Relaxed crystal structures

PbZrO4 (P2/c), relaxed in HSEsol:
{"group": "P2/c", "cell": {"a": 4.946, "b": 5.813, "c": 5.297, "beta": 89.76}, "sites": [["Zr", "2e", 0, 0.1758, 0.25], ["Pb", "2f", 0.5, 0.6787, 0.25], ["O", "4g", 0.2209, 0.1004, 0.9271], ["O", "4g", 0.2683, 0.3918, 0.4201]]}

PbZrO4 (I41/a), relaxed in HSEsol:
{"group": "I4_1/a", "origin": 2, "cell": {"a": 5.151, "c": 10.594}, "sites": [["Pb", "4a", 0, 0.25, 0.125], ["Zr", "4b", 0, 0.25, 0.625], ["O", "16f", 0.2127, 0.0264, 0.7808]]}
